Relaxed structures from a DFT study of the reaction C2H4* → CH2CH* + H* on Ir(111) precovered with 3.9 C per nm²

They can include metastable forms and reference structures, such as a clean host or a free molecule. Learned potentials proposed many of the starting structures, and made any amorphous part.

A slab (C4Ir96), relaxed in rev-vdW-DF2 with the first 64 atoms held:
100
Lattice="10.9144 0 0 -5.4572 9.4522 0 0 0 27.5" pbc="T T F"
Ir 1.364 0.788 6
Ir 4.093 0.788 6
Ir 6.822 0.788 6
Ir 9.55 0.788 6
Ir 0 3.151 6
Ir 2.729 3.151 6
Ir 5.457 3.151 6
Ir 8.186 3.151 6
Ir -1.364 5.514 6
Ir 1.364 5.514 6
Ir 4.093 5.514 6
Ir 6.822 5.514 6
Ir -2.729 7.877 6
Ir 0 7.877 6
Ir 2.729 7.877 6
Ir 5.457 7.877 6
Ir 0 0 8.228
Ir 2.729 0 8.228
Ir 5.457 0 8.228
Ir 8.186 0 8.228
Ir -1.364 2.363 8.228
Ir 1.364 2.363 8.228
Ir 4.093 2.363 8.228
Ir 6.822 2.363 8.228
Ir -2.729 4.726 8.228
Ir 0 4.726 8.228
Ir 2.729 4.726 8.228
Ir 5.457 4.726 8.228
Ir -4.093 7.089 8.228
Ir -1.364 7.089 8.228
Ir 1.364 7.089 8.228
Ir 4.093 7.089 8.228
Ir 0 1.575 10.456
Ir 2.729 1.575 10.456
Ir 5.457 1.575 10.456
Ir 8.186 1.575 10.456
Ir -1.364 3.938 10.456
Ir 1.364 3.938 10.456
Ir 4.093 3.938 10.456
Ir 6.822 3.938 10.456
Ir -2.729 6.301 10.456
Ir 0 6.301 10.456
Ir 2.729 6.301 10.456
Ir 5.457 6.301 10.456
Ir -4.093 8.665 10.456
Ir -1.364 8.665 10.456
Ir 1.364 8.665 10.456
Ir 4.093 8.665 10.456
Ir 1.364 0.788 12.684
Ir 4.093 0.788 12.684
Ir 6.822 0.788 12.684
Ir 9.55 0.788 12.684
Ir 0 3.151 12.684
Ir 2.729 3.151 12.684
Ir 5.457 3.151 12.684
Ir 8.186 3.151 12.684
Ir -1.364 5.514 12.684
Ir 1.364 5.514 12.684
Ir 4.093 5.514 12.684
Ir 6.822 5.514 12.684
Ir -2.729 7.877 12.684
Ir 0 7.877 12.684
Ir 2.729 7.877 12.684
Ir 5.457 7.877 12.684
Ir 0.006 0.011 14.904
Ir 2.731 0.001 14.862
Ir -1.358 2.365 14.867
Ir 1.367 2.358 14.915
Ir 4.09 2.352 14.917
Ir 6.837 2.36 14.889
Ir -2.713 4.716 14.896
Ir 0.025 4.723 14.931
Ir 2.728 4.729 14.87
Ir 5.449 4.726 14.892
Ir -4.077 7.095 14.902
Ir -1.359 7.095 14.904
Ir 1.367 7.079 14.878
Ir 4.079 7.073 14.909
Ir 0 9.446 14.908
Ir 2.746 9.44 14.922
Ir 0.021 1.547 17.141
Ir 2.743 1.589 17.145
Ir 5.521 1.599 17.09
Ir 1.361 3.893 17.147
Ir 6.801 3.958 17.074
Ir -2.737 6.241 17.084
Ir 5.5 6.306 17.077
Ir -1.333 8.64 17.132
Ir 4.13 8.62 17.071
Ir 8.137 1.546 17.157
Ir 4.189 3.88 17.151
Ir -1.365 3.998 17.169
Ir -0.075 6.294 17.169
Ir -4.155 8.613 17.166
Ir 1.359 8.736 17.162
Ir 2.778 6.316 17.254
C 9.549 2.358 18.217
C 2.772 4.583 18.244
C 1.272 7.158 18.249
C -2.729 9.421 18.21
